Relaxed structures from a DFT study of CHC(CH)CH adsorbed on Si-terminated hexagonal MoSi2(10-11)

They can include metastable forms and reference structures, such as a clean host or a free molecule. Learned potentials proposed many of the starting structures, and made any amorphous part.

A slab (C4H3Mo18Si42), relaxed in rev-vdW-DF2 with the first 27 atoms held:
67
Lattice="10.3614 0 0 -1.1248 10.3002 0 0 0 22.5" pbc="T T F"
Si 4.466 0.665 6
Si 9.451 2.389 6.018
Si 7.545 4.098 6
Si 2.169 5.822 6.018
Si 0.262 7.532 6
Si 5.248 9.255 6.018
Si 1.502 1.751 6.596
Si 4.58 5.184 6.596
Si 7.659 8.617 6.596
Si 7.383 1.099 7.139
Mo 5.476 2.832 7.148
Si 0.1 4.532 7.139
Mo 8.555 6.265 7.148
Si 3.179 7.965 7.139
Mo 1.273 9.699 7.148
Mo 9.818 0.487 7.717
Mo 2.536 3.92 7.717
Mo 5.614 7.354 7.717
Si 3.408 1.566 8.296
Mo 8.417 3.292 8.287
Si 6.487 4.999 8.296
Mo 1.134 6.726 8.287
Si -0.796 8.433 8.296
Mo 4.213 10.159 8.287
Si 0.491 2.657 8.839
Si 3.57 6.09 8.839
Si 6.649 9.524 8.839
Si 1.396 0.367 9.355
Si 4.454 3.803 9.401
Si 9.435 5.53 9.422
Si 7.542 7.234 9.371
Si 2.167 8.958 9.415
Si 6.351 2.124 9.46
Si 8.753 1.462 10.012
Si 1.498 4.917 10.081
Si 4.556 8.367 10.138
Mo 2.361 2.549 10.504
Mo 5.417 5.993 10.467
Mo 8.495 9.415 10.473
Si 4.246 0.81 10.574
Si 0.068 7.686 10.555
Si 7.347 4.233 10.656
Mo 6.717 0.219 11.145
Mo 9.8 3.631 11.139
Mo 2.51 7.074 11.215
Mo 8.336 6.469 11.602
Mo 1.016 9.906 11.585
Mo 5.305 3.069 11.73
Si 0.24 1.269 11.788
Si 3.381 4.694 11.835
Si 6.477 8.134 11.866
Si 0.383 5.856 12.227
Si 7.916 2.288 12.352
Si 3.366 9.36 12.378
Si 1.377 3.497 12.818
Si 6.262 5.295 12.807
Si 4.555 6.954 12.818
Si 9.396 8.538 12.803
Si 7.686 10.253 12.828
Si 2.632 1.541 13.016
C 5.749 0.153 13.236
C 5.507 1.58 13.565
C 6.623 2.529 13.646
C 4.236 2.198 13.692
H 5.281 9.971 13.972
H 4.197 3.112 14.293
H 6.624 3.258 14.463

A slab (C4H3Mo18Si42), relaxed in rev-vdW-DF2 with the first 27 atoms held:
67
Lattice="10.3614 0 0 -1.1248 10.3002 0 0 0 22.5" pbc="T T F"
Si 4.466 0.665 6
Si 9.451 2.389 6.018
Si 7.545 4.098 6
Si 2.169 5.822 6.018
Si 0.262 7.532 6
Si 5.248 9.255 6.018
Si 1.502 1.751 6.596
Si 4.58 5.184 6.596
Si 7.659 8.617 6.596
Si 7.383 1.099 7.139
Mo 5.476 2.832 7.148
Si 0.1 4.532 7.139
Mo 8.555 6.265 7.148
Si 3.179 7.965 7.139
Mo 1.273 9.699 7.148
Mo 9.818 0.487 7.717
Mo 2.536 3.92 7.717
Mo 5.614 7.354 7.717
Si 3.408 1.566 8.296
Mo 8.417 3.292 8.287
Si 6.487 4.999 8.296
Mo 1.134 6.726 8.287
Si -0.796 8.433 8.296
Mo 4.213 10.159 8.287
Si 0.491 2.657 8.839
Si 3.57 6.09 8.839
Si 6.649 9.524 8.839
Si 1.394 0.37 9.342
Si 6.371 2.116 9.418
Si 4.478 3.806 9.372
Si 9.442 5.523 9.418
Si 7.563 7.214 9.38
Si 2.146 8.973 9.409
Si 1.484 4.897 10.03
Si 8.757 1.457 10.092
Si 4.517 8.348 10.061
Mo 2.353 2.56 10.47
Mo 5.444 6.007 10.512
Mo 8.486 9.388 10.537
Si 4.277 0.836 10.551
Si 7.363 4.273 10.625
Si 0.049 7.719 10.623
Mo 6.675 0.23 11.125
Mo 2.474 7.055 11.137
Mo 9.805 3.553 11.207
Mo 5.254 3.046 11.615
Mo 1.072 9.968 11.588
Si 0.396 1.317 11.683
Mo 8.389 6.452 11.653
Si 6.406 8.113 11.677
Si 3.276 4.639 11.834
Si 0.429 5.771 12.148
Si 7.654 2.389 12.246
Si 3.442 9.312 12.223
Si 3.25 1.73 12.82
Si 4.299 6.767 12.839
Si 1.494 3.413 12.894
Si 5.845 5.026 12.971
Si -0.838 9.236 13
Si 7.284 10.019 13.019
C 6.627 8.237 13.588
C 7.402 5.752 13.668
C 7.665 7.169 13.736
C 9.055 7.546 13.663
H 8.141 5.084 14.126
H -0.592 6.966 14.261
H 5.833 8.294 14.345

A slab (C4H3Mo18Si42), relaxed in rev-vdW-DF2 with the first 27 atoms held:
67
Lattice="10.3614 0 0 -1.1248 10.3002 0 0 0 22.5" pbc="T T F"
Si 4.466 0.665 6
Si 9.451 2.389 6.018
Si 7.545 4.098 6
Si 2.169 5.822 6.018
Si 0.262 7.532 6
Si 5.248 9.255 6.018
Si 1.502 1.751 6.596
Si 4.58 5.184 6.596
Si 7.659 8.617 6.596
Si 7.383 1.099 7.139
Mo 5.476 2.832 7.148
Si 0.1 4.532 7.139
Mo 8.555 6.265 7.148
Si 3.179 7.965 7.139
Mo 1.273 9.699 7.148
Mo 9.818 0.487 7.717
Mo 2.536 3.92 7.717
Mo 5.614 7.354 7.717
Si 3.408 1.566 8.296
Mo 8.417 3.292 8.287
Si 6.487 4.999 8.296
Mo 1.134 6.726 8.287
Si -0.796 8.433 8.296
Mo 4.213 10.159 8.287
Si 0.491 2.657 8.839
Si 3.57 6.09 8.839
Si 6.649 9.524 8.839
Si 1.394 0.363 9.359
Si 6.368 2.116 9.396
Si 4.471 3.807 9.357
Si 9.458 5.53 9.42
Si 7.563 7.208 9.38
Si 2.142 8.947 9.434
Si 1.492 4.91 10.042
Si 8.761 1.479 10.062
Si 4.536 8.343 10.093
Si 4.244 0.812 10.547
Mo 2.332 2.55 10.475
Mo 5.442 5.999 10.521
Mo 8.485 9.407 10.532
Si 7.35 4.285 10.601
Si 0.084 7.706 10.644
Mo 6.666 0.247 11.1
Mo 9.795 3.6 11.174
Mo 2.55 7.038 11.219
Mo 5.223 3.004 11.579
Mo 1.038 9.943 11.62
Si 0.357 1.324 11.746
Mo 8.391 6.448 11.661
Si 6.485 8.213 11.672
Si 3.297 4.649 11.795
Si 7.62 2.437 12.214
Si 0.456 5.776 12.198
Si 3.437 9.333 12.248
Si 8.624 0.174 12.782
Si 3.225 1.706 12.822
Si 1.506 3.437 12.883
Si 5.742 4.89 12.999
Si 4.569 6.889 12.956
Si -0.947 9.083 12.991
C 6.198 7.855 13.529
C 7.35 5.57 13.613
C 7.426 6.992 13.72
C 8.785 7.505 13.744
H 8.154 4.962 14.039
H 6.071 8.674 14.25
H 9.486 6.938 14.37

A slab (C4H3Mo18Si42), relaxed in rev-vdW-DF2 with the first 27 atoms held:
67
Lattice="10.3614 0 0 -1.1248 10.3002 0 0 0 22.5" pbc="T T F"
Si 4.466 0.665 6
Si 9.451 2.389 6.018
Si 7.545 4.098 6
Si 2.169 5.822 6.018
Si 0.262 7.532 6
Si 5.248 9.255 6.018
Si 1.502 1.751 6.596
Si 4.58 5.184 6.596
Si 7.659 8.617 6.596
Si 7.383 1.099 7.139
Mo 5.476 2.832 7.148
Si 0.1 4.532 7.139
Mo 8.555 6.265 7.148
Si 3.179 7.965 7.139
Mo 1.273 9.699 7.148
Mo 9.818 0.487 7.717
Mo 2.536 3.92 7.717
Mo 5.614 7.354 7.717
Si 3.408 1.566 8.296
Mo 8.417 3.292 8.287
Si 6.487 4.999 8.296
Mo 1.134 6.726 8.287
Si -0.796 8.433 8.296
Mo 4.213 10.159 8.287
Si 0.491 2.657 8.839
Si 3.57 6.09 8.839
Si 6.649 9.524 8.839
Si 1.416 0.36 9.33
Si 6.343 2.105 9.423
Si 4.461 3.811 9.371
Si 9.462 5.551 9.419
Si 7.552 7.232 9.383
Si 2.168 8.944 9.421
Si 8.718 1.476 10.051
Si 1.506 4.905 10.092
Si 4.576 8.339 10.065
Si 4.315 0.816 10.524
Mo 2.33 2.513 10.527
Mo 5.427 5.982 10.476
Mo 8.531 9.439 10.518
Si 7.34 4.289 10.552
Si 0.079 7.708 10.604
Mo 9.752 3.687 11.133
Mo 6.751 0.165 11.209
Mo 2.514 7.036 11.2
Si 0.239 1.319 11.617
Mo 5.235 3.045 11.598
Mo 8.349 6.488 11.631
Mo 1.078 9.949 11.584
Si 6.392 8.062 11.835
Si 3.334 4.645 11.94
Si 7.593 2.493 12.196
Si 3.485 9.295 12.223
Si 0.399 5.851 12.252
Si 3.434 1.63 12.81
Si 6.298 5.161 12.827
Si 1.452 3.409 12.85
Si 4.537 6.838 12.862
Si 7.516 10.261 12.918
Si 9.11 8.496 12.968
C 9.987 1.154 13.488
C 0.998 0.679 13.742
C 0.162 9.564 13.677
C 1.951 1.862 14.021
H 9.752 2.101 13.981
H 0.998 9.156 14.253
H 2.091 2.108 15.084
